Crystal record: K2BaO2 (P-3m1)

This crystal was derived from Na2BaO2 (P-3m1; itself a constructed crystal) by replacing Na by K.

How was it computed?
We optimised the atoms and lattice with plane-wave HSE06 in VASP, keeping the symmetry. We then ran rSCAN (Quantum ESPRESSO) on the result. For comparison we relaxed it with r2SCAN (VASP) and the machine-learned potential MACE-MPA-0.

Computing times, on virtual CPUs of a shared AMD EPYC server
Method | k-points | One run
HSE06 (VASP) | 6×6×4 | not given
r2SCAN (VASP) | 7×7×4 | not given
rSCAN (Quantum ESPRESSO) | 7×7×4 | 6.9 min on 2 CPUs
B3PW91 (VASP) | 4×4×2 | not given
MACE-MPA-0 | n/a | under 1 s on 1 CPU
One run is the wall time to compute the 5-atom cell from scratch, at fixed geometry with those k-points, plus any analysis of its bands, orbitals and charges, which differs between methods. Semilocal runs correct the energies, forces and stresses of HSE06 (VASP) for a coarse k-mesh, and a single run's time leaves them out.

Where are the atoms?
Trigonal, P-3m1 (No. 164), with a = 4.087 Å, c = 7.531 Å
O 2d (2/3, 1/3, 0.202)
K 2d (1/3, 2/3, 0.349)
Ba 1a (0, 0, 0)

K has 3 O at 2.61 Å; Ba has 6 O at 2.81 Å.

What is known of its stability?
At 0 K, PBEsol in the program Quantum ESPRESSO finds no imaginary vibration at the zone centre.

What does the calculation predict?
Property | Method and value
Band gap (eV) | HSE06 gives 3.36, r2SCAN gives 2.75, rSCAN gives 2.40
Formation energy (eV/atom) | HSE06 gives −1.602, r2SCAN gives −1.798, MACE-MPA-0 gives −1.676
Volume per atom (Å³) | HSE06 gives 21.79, r2SCAN gives 21.24, MACE-MPA-0 gives 22.92
Bulk modulus (GPa) | MACE-MPA-0 gives 29
Harmonic-mean electron mass (m_e) | r2SCAN gives 0.436
Shear modulus (GPa) | MACE-MPA-0 gives 16
Debye temperature from elasticity (K) | MACE-MPA-0 gives 244
Highest TO phonon at Γ (cm⁻¹) | r2SCAN gives 345, MACE-MPA-0 gives 315

In HSE06 the gap is indirect; the valence edge is mainly O p; the conduction edge is mainly K s and O s.